Relaxed structures: Fm-3m ScSe(100) on Pnma IrGe(001)

4 cells of ScSe(100) on 3 of IrGe(001), with [001] along [100]; the film is strained by +1.9% and −2.3% in the plane and +0.3% along its normal. The learned potential PET-MAD placed the film on the substrate, for up to three pairs of terminations. DFT then relaxed up to 6 Å on each side of the interface, with the rest of the substrate held and the rest of the film rigid, and the same atoms of each slab alone.

The interface (24 Ge, 24 Ir, 20 Sc and 20 Se atoms), relaxed in r2SCAN+rVV10:
88
Lattice="0 5.5598 0 -10.6524 0 0 0 0 38.4" pbc="T T F"
Ge -9.763 1.665 6.749
Ge -6.212 1.665 6.749
Ge -2.662 1.665 6.749
Ir -7.991 0.021 7.454
Ir -4.441 0.021 7.454
Ir -0.89 0.021 7.454
Ir -7.989 2.823 7.891
Ir -4.438 2.823 7.891
Ir -0.887 2.823 7.891
Ge -9.765 4.479 8.715
Ge -6.214 4.479 8.715
Ge -2.663 4.479 8.715
Ge -7.99 1.095 9.688
Ge -4.439 1.095 9.688
Ge -0.888 1.095 9.688
Ir -9.766 2.783 10.5
Ir -6.215 2.783 10.5
Ir -2.665 2.783 10.5
Ir -9.765 0.006 11.017
Ir -6.215 0.006 11.017
Ir -2.664 0.006 11.017
Ge -7.989 3.842 11.85
Ge -4.439 3.842 11.85
Ge -0.888 3.842 11.85
Ge -9.765 1.717 12.822
Ge -6.214 1.717 12.822
Ge -2.663 1.717 12.822
Ir -0.9 0.01 13.703
Ir -8.012 5.547 13.658
Ir -4.419 5.546 13.662
Ir -0.885 2.788 14.143
Ir -7.994 2.766 14.168
Ir -4.442 2.763 14.166
Ge -9.773 4.423 14.947
Ge -2.668 4.408 14.943
Ge -6.218 4.464 14.982
Ge -8.023 1.027 15.922
Ge -4.448 1.031 15.926
Ge -0.912 1.269 16.012
Ir -9.601 2.716 16.827
Ir -2.876 2.728 16.832
Ir -6.222 2.841 16.846
Ir -10.009 5.463 17.313
Ir -2.468 5.478 17.348
Ir -6.236 0.159 17.39
Ge -0.905 3.542 17.917
Ge -7.982 4.139 18.056
Ge -4.491 4.154 18.081
Sc -8.164 1.503 18.836
Sc -4.338 1.525 18.859
Sc -0.997 0.23 19.658
Sc -6.279 4.672 20.218
Se -1.086 2.737 20.532
Se -6.294 2.112 20.787
Se -9.06 5.336 20.75
Se -3.577 5.336 20.792
Sc -1.02 2.501 23.139
Sc -9.011 5.242 23.323
Sc -6.348 2.4 23.371
Se -9.021 2.467 23.414
Se -3.674 2.462 23.431
Se -6.346 5.172 23.358
Sc -3.682 5.236 23.356
Se -1.019 5.27 23.395
Sc -9.009 2.462 26.132
Se -6.346 2.462 26.132
Sc -3.683 2.462 26.132
Se -1.02 2.462 26.132
Se -9.009 5.241 26.132
Sc -6.346 5.241 26.132
Se -3.683 5.241 26.132
Sc -1.02 5.241 26.132
Se -9.014 2.451 28.782
Se -3.688 2.451 28.782
Se -6.351 5.231 28.782
Se -1.025 5.231 28.782
Sc -6.35 2.451 28.931
Sc -1.024 2.451 28.931
Sc -9.013 5.231 28.931
Sc -3.687 5.231 28.931
Sc -9.016 2.456 31.348
Sc -3.69 2.456 31.348
Sc -6.353 5.236 31.348
Sc -1.027 5.236 31.348
Se -6.354 2.455 31.718
Se -1.028 2.455 31.718
Se -9.017 5.235 31.718
Se -3.691 5.235 31.718

The slab of Pnma IrGe(001) alone (24 Ge and 24 Ir atoms), relaxed in r2SCAN+rVV10:
48
Lattice="0 5.5598 0 -10.6524 0 0 0 0 25.6" pbc="T T F"
Ge -9.763 1.665 7.163
Ge -6.212 1.665 7.163
Ge -2.662 1.665 7.163
Ir -7.991 0.021 7.868
Ir -4.441 0.021 7.868
Ir -0.89 0.021 7.868
Ir -7.989 2.823 8.305
Ir -4.438 2.823 8.305
Ir -0.887 2.823 8.305
Ge -9.765 4.479 9.129
Ge -6.214 4.479 9.129
Ge -2.663 4.479 9.129
Ge -7.99 1.095 10.102
Ge -4.439 1.095 10.102
Ge -0.888 1.095 10.102
Ir -9.766 2.783 10.914
Ir -6.215 2.783 10.914
Ir -2.665 2.783 10.914
Ir -9.765 0.006 11.432
Ir -6.215 0.006 11.432
Ir -2.664 0.006 11.432
Ge -7.989 3.842 12.264
Ge -4.439 3.842 12.264
Ge -0.888 3.842 12.264
Ge -9.765 1.717 13.236
Ge -6.214 1.717 13.236
Ge -2.663 1.717 13.236
Ir -7.983 0.011 14.065
Ir -0.894 0.011 14.064
Ir -4.439 5.553 14.078
Ir -7.988 2.79 14.569
Ir -4.439 2.778 14.578
Ir -0.889 2.79 14.569
Ge -9.765 4.472 15.396
Ge -6.212 4.451 15.397
Ge -2.665 4.452 15.396
Ge -7.969 1.034 16.329
Ge -0.908 1.034 16.328
Ge -4.439 1.232 16.443
Ir -9.765 2.735 17.2
Ir -6.448 2.717 17.245
Ir -2.429 2.717 17.244
Ir -9.765 0.082 17.626
Ir -6.133 5.498 17.618
Ir -2.745 5.499 17.617
Ge -4.438 3.712 18.108
Ge -8.057 4.081 18.407
Ge -0.821 4.08 18.408

The strained slab of Fm-3m ScSe(100) alone (20 Sc and 20 Se atoms), relaxed in r2SCAN+rVV10:
40
Lattice="0 5.5598 0 -10.6524 0 0 0 0 25.6" pbc="T T F"
Se -6.398 2.48 7.11
Se -1.072 2.48 7.11
Se -9.061 5.26 7.11
Se -3.735 5.26 7.11
Sc -9.061 2.48 7.558
Sc -3.735 2.48 7.558
Sc -6.398 5.26 7.558
Sc -1.072 5.26 7.558
Sc -6.397 2.479 9.914
Sc -1.071 2.479 9.914
Sc -9.06 5.259 9.914
Sc -3.734 5.259 9.914
Se -9.06 2.48 10.15
Se -3.734 2.48 10.15
Se -6.397 5.26 10.15
Se -1.071 5.26 10.15
Sc -9.059 2.485 12.805
Se -6.396 2.485 12.805
Sc -3.733 2.485 12.805
Se -1.069 2.485 12.805
Se -9.059 5.265 12.805
Sc -6.396 5.265 12.805
Se -3.733 5.265 12.805
Sc -1.069 5.265 12.805
Se -9.064 2.474 15.454
Se -3.738 2.474 15.454
Se -6.401 5.254 15.454
Se -1.075 5.254 15.454
Sc -6.399 2.474 15.604
Sc -1.073 2.474 15.604
Sc -9.063 5.254 15.604
Sc -3.736 5.254 15.604
Sc -9.066 2.48 18.021
Sc -3.739 2.48 18.021
Sc -6.402 5.26 18.021
Sc -1.076 5.26 18.021
Se -6.403 2.479 18.39
Se -1.077 2.479 18.39
Se -9.066 5.259 18.39
Se -3.74 5.259 18.39
